Relaxed structures from a DFT study of the aqueous equilibrium [Co(NH3)(H2O)5]³⁺ ⇌ [Co(NH3)(OH)(H2O)4]²⁺ + H⁺

They can include metastable forms and fragments. Learned potentials proposed many of the starting structures.

A dissolved species (1 Co, 13 H, 1 N and 5 O atoms, charge +3, singlet), relaxed in B3LYP-D4 in a continuum of water:
20
pbc="F F F"
Co -0.057 0.038 -0.034
N 0.117 -0.719 1.716
H -0.151 -1.71 1.717
H -0.484 -0.229 2.388
H 1.088 -0.649 2.041
O 0.177 -1.703 -0.806
O -1.949 -0.28 -0.051
O -0.265 0.881 -1.788
O 1.829 0.397 -0.066
O -0.403 1.756 0.749
H 0.142 -1.695 -1.781
H 1.004 -2.166 -0.572
H -2.448 0.223 0.619
H -2.21 -1.214 0.048
H 0.493 0.784 -2.391
H -1.05 0.574 -2.277
H 2.322 -0.131 -0.721
H 2.036 1.331 -0.259
H 0.251 2.062 1.405
H -0.441 2.45 0.063

A dissolved species (1 Co, 13 H, 1 N and 5 O atoms, charge +3, singlet), relaxed in B3LYP-D4 in a continuum of water:
20
pbc="F F F"
Co 0.005 -0.037 0.061
N 0.311 1.831 -0.233
H 0.78 1.979 -1.133
H 0.903 2.226 0.507
H -0.573 2.351 -0.241
O -1.786 0.159 -0.604
O 1.754 -0.197 0.832
O -0.244 -1.949 0.4
O -0.685 0.281 1.822
O 0.689 -0.426 -1.691
H -1.479 0.847 1.856
H -2.31 -0.661 -0.528
H 1.463 -1.02 -1.679
H 2.497 0.095 0.27
H -0.449 -2.484 -0.389
H 0.038 -0.844 -2.286
H 1.944 -1.125 1.069
H -1.873 0.449 -1.531
H -0.943 -2.141 1.052
H -0.041 0.665 2.446

A dissolved species (1 Co, 13 H, 1 N and 5 O atoms, charge +3, singlet), relaxed in B3LYP-D4 in a continuum of water:
20
pbc="F F F"
Co -0.028 -0.021 -0.042
N 0.409 0.109 1.819
H 1.295 0.607 1.955
H -0.317 0.614 2.339
H 0.503 -0.828 2.225
O -0.55 -0.185 -1.92
O 0.631 -1.824 -0.051
O 1.713 0.645 -0.5
O -1.761 -0.702 0.424
O -0.66 1.788 -0.102
H -0.651 0.678 -2.362
H 0.057 -0.708 -2.474
H 1.217 -2.026 -0.806
H -0.083 -2.489 -0.074
H 1.823 0.813 -1.455
H 2.462 0.078 -0.237
H -2.32 -0.81 -0.369
H -2.288 -0.174 1.054
H 0.005 2.457 0.15
H -1.457 1.98 0.426

A dissolved species (1 Co, 13 H, 1 N and 5 O atoms, charge +3, singlet), relaxed in B3LYP-D4 in a continuum of water:
20
pbc="F F F"
Co 0.005 0.055 -0.038
N -0.403 1.385 1.278
H -1.067 1.026 1.973
H 0.45 1.683 1.765
H -0.815 2.213 0.834
O -1.363 0.761 -1.187
O 0.39 -1.254 -1.438
O -1.254 -1.138 0.78
O 1.441 -0.592 1.06
O 1.237 1.304 -0.823
H -2.258 0.813 -0.8
H 1.217 -0.766 1.994
H 1.079 1.475 -1.771
H -1.913 -1.496 0.156
H 0.251 -2.184 -1.179
H -0.844 -1.91 1.214
H 1.291 -1.204 -1.806
H -1.451 0.216 -1.992
H 2.17 1.031 -0.743
H 1.838 -1.417 0.723

A dissolved species (1 Co, 13 H, 1 N and 5 O atoms, charge +3, singlet), relaxed in B3LYP-D4 in a continuum of water:
20
pbc="F F F"
Co 0.048 0.039 -0.022
N 1.158 0.255 1.521
H 1.184 -0.605 2.08
H 0.806 1.016 2.112
H 2.118 0.491 1.245
O 1.583 -0.447 -1.07
O -0.25 -1.797 0.454
O 0.407 1.876 -0.464
O -1.028 -0.172 -1.642
O -1.467 0.629 0.997
H 0.727 2.005 -1.377
H 1.316 -0.698 -1.975
H -1.166 -1.996 0.726
H -1.657 0.128 1.814
H -1.458 0.646 -1.954
H -0.366 2.462 -0.358
H 2.113 -1.192 -0.729
H -2.297 0.626 0.483
H -0.039 -2.424 -0.264
H -1.731 -0.843 -1.578

A dissolved species (1 Co, 13 H, 1 N and 5 O atoms, charge +3, singlet), relaxed in B3LYP-D4 in a continuum of water:
20
pbc="F F F"
Co -0.053 0.01 -0.038
N -1.266 -1.201 0.816
H -1.744 -0.739 1.598
H -1.984 -1.515 0.153
H -0.773 -2.025 1.176
O 1.398 -1.192 0.327
O -0.387 -0.841 -1.727
O 0.207 0.927 1.629
O 1.148 1.233 -0.977
O -1.55 1.167 -0.38
H 2.05 -0.842 0.963
H 1.903 -1.446 -0.469
H -0.227 -1.804 -1.757
H 0.174 -0.455 -2.427
H 0.413 0.358 2.395
H 0.921 1.592 1.593
H 0.872 2.168 -0.959
H 2.073 1.213 -0.671
H -1.489 2.025 0.079
H -1.686 1.368 -1.325

A dissolved species (1 Co, 13 H, 1 N and 5 O atoms, charge +3, singlet), relaxed in B3LYP-D4 in a continuum of water:
20
pbc="F F F"
Co -0.004 0.042 0.045
N -0.648 1.623 -0.823
H -1.673 1.628 -0.84
H -0.305 1.679 -1.787
H -0.337 2.46 -0.317
O 0.958 -0.432 -1.547
O -0.979 0.58 1.612
O 1.507 1.016 0.721
O 0.701 -1.532 0.968
O -1.567 -0.911 -0.539
H 0.648 -1.257 -1.965
H 1.916 -0.547 -1.399
H -0.417 0.703 2.4
H -1.684 -0.042 1.871
H 2.12 0.418 1.189
H 2.047 1.486 0.057
H 0.835 -2.313 0.4
H 0.165 -1.835 1.723
H -1.723 -0.918 -1.502
H -1.561 -1.848 -0.266

A dissolved species (1 Co, 13 H, 1 N and 5 O atoms, charge +3, quintet), relaxed in B3LYP-D4 in a continuum of water:
20
pbc="F F F"
Co -0.073 -0.146 -0.178
N 0.318 0.832 1.609
H 0.253 0.173 2.392
H 1.259 1.239 1.595
H -0.366 1.582 1.75
O -0.357 -1.075 -1.985
O -1.859 0.723 -0.384
O 1.694 -1.092 -0.063
O 0.801 1.427 -1.121
O -0.945 -1.654 0.82
H -0.963 -0.633 -2.607
H 0.367 2.297 -1.056
H -2.608 0.482 0.19
H 1.858 -1.729 0.656
H -0.397 -2.272 1.336
H 1.753 1.576 -0.979
H -1.76 -1.493 1.329
H 0.445 -1.306 -2.488
H -1.939 1.668 -0.605
H 2.52 -0.598 -0.212

A dissolved species (1 Co, 13 H, 1 N and 5 O atoms, charge +3, quintet), relaxed in B3LYP-D4 in a continuum of water:
20
pbc="F F F"
Co -0.016 -0.057 -0.033
N -1.342 1.217 0.898
H -2.227 0.733 1.085
H -0.952 1.552 1.784
H -1.527 2.023 0.292
O -1.488 -1.36 -0.441
O 1.446 1.273 0.429
O 1.387 -1.304 -0.898
O -0.286 0.812 -1.807
O 0.324 -1.018 1.69
H -0.37 -1.586 2.07
H 1.789 1.844 -0.281
H 2.076 -1.637 -0.295
H -1.426 -2.274 -0.111
H -0.72 0.341 -2.54
H 0.763 -0.556 2.427
H 0.393 1.397 -2.186
H -1.891 -1.391 -1.327
H 2.217 0.936 0.92
H 1.851 -0.945 -1.676

A dissolved species (1 Co, 13 H, 1 N and 5 O atoms, charge +3, quintet), relaxed in B3LYP-D4 in a continuum of water:
20
pbc="F F F"
Co 0.042 0.149 0.179
N -0.611 -1.294 -1.162
H -1.461 -0.968 -1.634
H -0.822 -2.166 -0.665
H 0.11 -1.478 -1.867
O -1.454 1.396 -0.258
O 0.775 1.546 1.493
O 1.581 -1.02 0.706
O -1.097 -0.686 1.614
O 1.146 0.956 -1.32
H 1.9 0.445 -1.664
H -2.067 -0.659 1.532
H -2.367 1.208 0.026
H 1.43 -1.83 1.225
H 0.54 2.474 1.314
H 0.681 1.331 -2.09
H 2.298 -1.206 0.073
H 1.734 1.525 1.657
H -1.496 1.84 -1.123
H -0.861 -1.563 1.967

A dissolved species (1 Co, 13 H, 1 N and 5 O atoms, charge +3, quintet), relaxed in B3LYP-D4 in a continuum of water:
20
pbc="F F F"
Co -0.013 -0.072 0.006
N 0.88 0.869 -1.596
H 1.786 1.25 -1.304
H 0.291 1.636 -1.936
H 1.031 0.202 -2.361
O -1.825 0.118 -0.826
O -0.944 -0.912 1.646
O 1.75 -0.319 0.91
O -0.21 1.772 0.839
O 0.185 -1.872 -0.859
H 0.835 -2.511 -0.517
H 2.003 0.209 1.688
H -0.449 -0.864 2.484
H -2.211 1.004 -0.942
H 0.347 1.979 1.611
H -0.614 -2.37 -1.109
H 2.171 -1.194 0.987
H -1.113 2.067 1.056
H -1.841 -0.582 1.834
H -2.059 -0.411 -1.61

A dissolved species (1 Co, 13 H, 1 N and 5 O atoms, charge +3, quintet), relaxed in B3LYP-D4 in a continuum of water:
20
pbc="F F F"
Co 0.064 0.087 0.022
N -0.309 -1.732 -0.884
H -1.061 -2.223 -0.389
H 0.536 -2.312 -0.867
H -0.593 -1.589 -1.859
O -0.423 1.112 -1.619
O 0.566 -0.857 1.718
O -1.88 0.124 0.611
O 0.391 1.873 1.001
O 1.973 0.015 -0.594
H 2.283 0.623 -1.288
H -2.448 0.823 0.24
H 0.179 1.154 -2.383
H -0.109 -1.346 2.222
H 0.254 1.85 1.966
H 2.692 -0.088 0.054
H -1.337 1.119 -1.954
H -0.12 2.631 0.666
H -2.056 0.095 1.568
H 1.398 -1.361 1.769

A dissolved species with 12 outer waters (1 Co, 37 H, 1 N and 17 O atoms, charge +3, singlet), relaxed in B3LYP-D4 in a continuum of water:
56
pbc="F F F"
Co -0.399 0.562 0.72
N -0.931 1.999 1.892
H -1.952 2.047 1.926
H -0.592 1.856 2.847
H -0.578 2.902 1.565
O -1.817 1.086 -0.448
O 0.104 -0.839 -0.524
O -1.673 -0.556 1.626
O 1.014 -0.018 1.89
O 0.921 1.705 -0.118
H -1.811 2.035 -0.784
H 1.387 0.669 2.531
H 0.664 2.104 -0.996
H -2.295 -1.043 1.005
H -0.202 -1.776 -0.332
H -1.223 -1.246 2.184
H 1.082 -0.848 -0.65
H -1.964 0.472 -1.218
H 1.713 1.13 -0.338
H 0.755 -0.817 2.419
O 2.03 3.726 1.541
H 2.896 4.017 1.216
H 1.697 3.101 0.863
O -0.827 -3.284 -0.281
H -1.756 -3.077 -0.046
H -0.455 -3.821 0.454
O 0.533 2.849 -2.512
H 0.454 2.238 -3.262
H 1.27 3.441 -2.736
O -1.781 3.579 -1.254
H -2.53 3.832 -1.815
H -1.005 3.523 -1.854
O 0.327 -4.581 1.885
H 1.252 -4.853 1.767
H -0.118 -5.354 2.268
O -0.095 -2.154 3.065
H -0.186 -2.231 4.027
H 0.086 -3.063 2.719
O -3.23 -1.924 -0.007
H -4.172 -2.03 0.196
H -3.172 -1.486 -0.892
O -2.505 -0.685 -2.331
H -3.091 -0.421 -3.056
H -1.909 -1.394 -2.69
O 1.978 1.819 3.482
H 2.106 2.576 2.856
H 2.863 1.601 3.814
O 3.465 0.34 -3.411
H 2.86 -0.069 -4.05
H 3.441 1.287 -3.626
O 2.689 -0.107 -0.856
H 3.458 -0.364 -0.325
H 3.011 0.036 -1.784
O -0.941 -2.797 -3.042
H -0.064 -2.573 -3.389
H -0.778 -3.123 -2.13

A dissolved species (1 Co, 12 H, 1 N and 5 O atoms, charge +2, singlet), relaxed in B3LYP-D4 in a continuum of water:
19
pbc="F F F"
Co 0.061 0.043 -0.051
N -1.432 -0.563 -1.094
H -1.297 -0.293 -2.072
H -1.512 -1.584 -1.055
H -2.318 -0.163 -0.768
O -0.571 1.865 -0.051
O 0.957 0.348 -1.631
O -0.982 -0.277 1.612
O 0.747 -1.761 -0.012
O 1.557 0.649 1.077
H -0.522 2.256 -0.942
H -1.484 1.996 0.263
H 1.805 0.765 -1.412
H -1.284 -1.193 1.742
H -0.461 -0.061 2.405
H 1.203 -1.997 0.817
H 1.405 -1.857 -0.726
H 2.41 0.218 0.889
H 1.72 1.607 1.009

A dissolved species (1 Co, 12 H, 1 N and 5 O atoms, charge +2, singlet), relaxed in B3LYP-D4 in a continuum of water:
19
pbc="F F F"
Co 0.073 0.052 0.084
N -0.455 1.532 -1.015
H -1.465 1.688 -0.938
H 0.02 2.394 -0.731
H -0.236 1.36 -2.002
O -0.414 1.099 1.635
O 0.527 -0.955 -1.501
O 1.795 0.672 0.257
O 0.588 -1.436 1.273
O -1.789 -0.642 0.022
H 0.39 1.559 1.941
H -0.701 0.542 2.382
H 1.496 -1.014 -1.599
H 0.205 -1.874 -1.475
H 2.085 1.124 -0.551
H 0.368 -2.322 0.932
H 1.556 -1.425 1.38
H -2.042 -1.068 -0.815
H -2.001 -1.287 0.72

A dissolved species (1 Co, 12 H, 1 N and 5 O atoms, charge +2, singlet), relaxed in B3LYP-D4 in a continuum of water:
19
pbc="F F F"
Co -0.082 -0.015 0.039
N -1.294 1.453 -0.2
H -2.244 1.152 0.037
H -1.045 2.24 0.406
H -1.296 1.783 -1.171
O 1.223 -1.469 0.291
O -0.026 0.388 1.927
O 1.46 1.212 -0.232
O -1.543 -1.102 0.316
O -0.171 -0.379 -1.854
H 1.184 -1.893 1.167
H 1.145 -2.193 -0.355
H 0.864 0.361 2.321
H -0.568 -0.257 2.417
H 2.297 0.719 -0.284
H 1.429 1.757 -1.037
H -1.215 -2 0.478
H 0.676 -0.644 -2.256
H -0.794 -1.113 -2.011

A dissolved species (1 Co, 12 H, 1 N and 5 O atoms, charge +2, singlet), relaxed in B3LYP-D4 in a continuum of water:
19
pbc="F F F"
Co 0.062 -0.014 -0.075
N 1.812 0.54 0.476
H 2.108 0.022 1.309
H 1.837 1.539 0.699
H 2.486 0.359 -0.274
O -0.631 0.543 1.704
O 0.764 -0.589 -1.678
O -0.278 1.77 -0.738
O -1.757 -0.526 -0.635
O 0.427 -1.775 0.631
H -1.21 1.325 1.672
H -1.142 -0.141 2.172
H 0.191 -0.275 -2.396
H -1.204 1.868 -1.028
H 0.264 1.986 -1.518
H -1.748 -1.229 -1.309
H -2.318 -0.859 0.088
H 0.691 -2.336 -0.123
H -0.353 -2.206 1.025

A dissolved species (1 Co, 12 H, 1 N and 5 O atoms, charge +2, singlet), relaxed in B3LYP-D4 in a continuum of water:
19
pbc="F F F"
Co -0.13 -0.048 -0.057
N -1.271 -0.289 1.465
H -1.428 0.596 1.957
H -0.865 -0.957 2.127
H -2.179 -0.649 1.159
O 1.012 0.211 -1.645
O -1.581 -0.406 -1.133
O 1.395 0.282 1.174
O 0.274 -1.936 0.002
O -0.575 1.832 -0.062
H 1.66 0.933 -1.565
H 1.521 -0.575 -1.91
H -1.29 -0.261 -2.047
H 1.34 1.121 1.665
H 2.26 0.297 0.728
H -0.208 -2.391 -0.713
H 1.216 -2.158 -0.11
H 0.151 2.419 -0.343
H -1.304 1.979 -0.692

A dissolved species (1 Co, 12 H, 1 N and 5 O atoms, charge +2, singlet), relaxed in B3LYP-D4 in a continuum of water:
19
pbc="F F F"
Co 0.12 0.011 -0.096
N 1.499 -1.013 0.754
H 2.353 -0.97 0.189
H 1.224 -1.995 0.847
H 1.714 -0.648 1.686
O 0.49 1.47 1.113
O 1.393 0.66 -1.257
O -1.205 -0.756 1.172
O -0.198 -1.483 -1.28
O -1.28 1.059 -1.019
H 1.05 2.126 0.658
H -0.294 1.95 1.438
H 0.924 1.239 -1.879
H -1.047 -0.539 2.108
H -2.118 -0.472 0.991
H -1.138 -1.677 -1.452
H 0.209 -1.299 -2.146
H -1.648 1.799 -0.507
H -2.046 0.538 -1.321

A dissolved species (1 Co, 12 H, 1 N and 5 O atoms, charge +2, singlet), relaxed in B3LYP-D4 in a continuum of water:
19
pbc="F F F"
Co 0.092 -0.023 -0.127
N 1.435 1.324 0.108
H 1.034 2.265 0.043
H 2.144 1.225 -0.625
H 1.902 1.233 1.016
O 0.967 -1.097 1.218
O -1.276 -1.415 -0.416
O 1.161 -0.78 -1.421
O -0.732 1.094 -1.47
O -1.033 0.859 1.256
H -0.538 0.735 -2.355
H -0.578 1.062 2.092
H -2.161 -1.08 -0.644
H 1.461 -1.818 0.788
H 0.672 -1.545 -1.764
H -1.701 1.168 -1.405
H 0.37 -1.513 1.866
H -1.811 0.331 1.509
H -1.406 -2.025 0.332

A dissolved species (1 Co, 12 H, 1 N and 5 O atoms, charge +2, quintet), relaxed in B3LYP-D4 in a continuum of water:
19
pbc="F F F"
Co -0.127 -0.358 0.206
N 0.752 -0.898 -1.62
H 1.765 -1.015 -1.526
H 0.374 -1.788 -1.959
H 0.591 -0.198 -2.349
O -2.004 -0.478 -0.64
O -0.112 1.671 -0.476
O 1.718 0.164 1.042
O -1.106 0.574 1.863
O -0.134 -1.983 0.955
H -2.683 0.092 -0.24
H -2.111 -0.398 -1.603
H -0.648 1.838 -1.27
H 0.765 2.046 -0.664
H 1.675 0.889 1.689
H 2.444 0.391 0.436
H -0.917 1.525 1.935
H -0.868 0.193 2.725
H 0.625 -2.268 1.496

A dissolved species (1 Co, 10 H, 1 N and 4 O atoms, charge +2, quintet), relaxed in B3LYP-D4 in a continuum of water:
16
pbc="F F F"
Co -0.327 0.121 0.141
N 1.387 1.039 0.885
H 1.362 1.088 1.908
H 1.477 1.997 0.534
H 2.24 0.535 0.622
O -1.55 1.188 0.83
O 0.059 -1.445 1.329
O 0.326 0.518 -1.695
O -1.632 -1.243 -0.8
H -1.757 2.05 0.419
H 0.918 -1.596 1.76
H -0.339 -2.316 1.156
H 1.19 0.912 -1.909
H 0.034 -0.005 -2.462
H -2.183 -0.838 -1.491
H -1.202 -2.005 -1.226

A dissolved species (1 Co, 12 H, 1 N and 5 O atoms, charge +2, quintet), relaxed in B3LYP-D4 in a continuum of water:
19
pbc="F F F"
Co -0.334 0.2 -0.19
N -0.95 -1.672 0.526
H -1.94 -1.656 0.785
H -0.42 -1.963 1.353
H -0.834 -2.401 -0.183
O 0.77 -0.659 -1.742
O -1.756 0.536 -1.223
O 0.605 2.075 -0.607
O 1.482 -0.064 0.917
O -1.064 1.112 1.511
H -1.223 0.588 2.314
H -1.741 0.275 -2.162
H 1.368 -0.106 1.881
H 1.57 2.054 -0.497
H 1.011 -1.598 -1.674
H -0.594 1.914 1.795
H 1.59 -0.187 -1.97
H 2.009 -0.845 0.678
H 0.45 2.397 -1.511

A dissolved species (1 Co, 10 H, 1 N and 4 O atoms, charge +2, quintet), relaxed in B3LYP-D4 in a continuum of water:
16
pbc="F F F"
Co -0.289 0.032 0.177
N 1.047 -1.511 0.567
H 1.335 -1.517 1.55
H 1.896 -1.437 -0.003
H 0.624 -2.423 0.367
O -1.621 -0.396 1.248
O -1.053 1.767 -0.709
O -0.429 -0.674 -1.69
O 0.998 1.269 1.108
H -2.325 -1.001 0.944
H -0.578 2.093 -1.493
H -1.141 2.534 -0.116
H -1.092 -0.311 -2.304
H -0.317 -1.617 -1.903
H 1.07 2.2 0.833
H 1.875 0.992 1.426

A dissolved species (1 Co, 10 H, 1 N and 4 O atoms, charge +2, quintet), relaxed in B3LYP-D4 in a continuum of water:
16
pbc="F F F"
Co -0.133 -0.353 -0.056
N 1.755 -0.17 0.802
H 1.833 -0.752 1.642
H 2.489 -0.47 0.153
H 1.964 0.795 1.076
O -0.156 -2.095 -0.323
O -0.921 0.13 1.722
O 0.494 0.825 -1.531
O -2.066 0.083 -0.763
H 0.314 -2.501 -1.077
H -1.836 0.447 1.817
H -0.404 0.501 2.458
H -0.128 1.348 -2.065
H 1.361 1.267 -1.558
H -2.176 -0.038 -1.722
H -2.39 0.982 -0.576

A dissolved species with 12 outer waters (1 Co, 36 H, 1 N and 17 O atoms, charge +2, singlet), relaxed in B3LYP-D4 in a continuum of water:
55
pbc="F F F"
Co 0.125 1.104 0.164
N -0.111 2.787 -0.73
H -1.063 2.841 -1.101
H 0.017 3.566 -0.079
H 0.551 2.913 -1.515
O -0.809 1.871 1.691
O 0.964 0.396 -1.421
O 1.787 1.677 0.843
O 0.326 -0.622 1.12
O -1.64 0.544 -0.502
H -0.217 2.513 2.174
H -1.067 1.179 2.355
H 1.87 0.007 -1.277
H 0.405 -0.316 -1.843
H 2.368 1.992 0.123
H -0.089 -1.418 0.677
H 1.273 -0.83 1.311
H -1.542 -0.064 -1.276
H -2.176 0.017 0.162
O -1.055 -2.641 0.073
H -1.891 -2.298 0.459
H -0.922 -3.554 0.423
O -1.397 -0.231 3.273
H -0.626 -0.664 2.854
H -1.263 -0.284 4.232
O 1.108 3.486 2.619
H 1.458 3.265 3.495
H 1.563 2.863 1.979
O -3.009 -1.008 1.16
H -2.684 -0.787 2.057
H -3.993 -0.926 1.174
O 3.735 2.217 -1.231
H 4.619 2.587 -1.091
H 3.851 1.242 -1.29
O 2.985 -0.53 1.558
H 3.437 -0.55 2.414
H 2.655 0.41 1.41
O 1.857 3.35 -2.879
H 1.747 2.798 -3.668
H 2.597 2.933 -2.378
O -0.644 -5.204 0.981
H -0.683 -5.283 1.948
H 0.245 -5.518 0.749
O -1.494 -2.321 -4.736
H -0.81 -2.165 -5.406
H -2.296 -1.922 -5.11
O -0.837 -1.317 -2.278
H -1.077 -1.682 -3.164
H -0.926 -2.029 -1.603
O 3.47 -0.521 -1.096
H 3.781 -1.303 -1.575
H 3.509 -0.733 -0.134
O -5.743 -0.821 1.077
H -6.183 -1.105 1.894
H -6.056 0.087 0.937
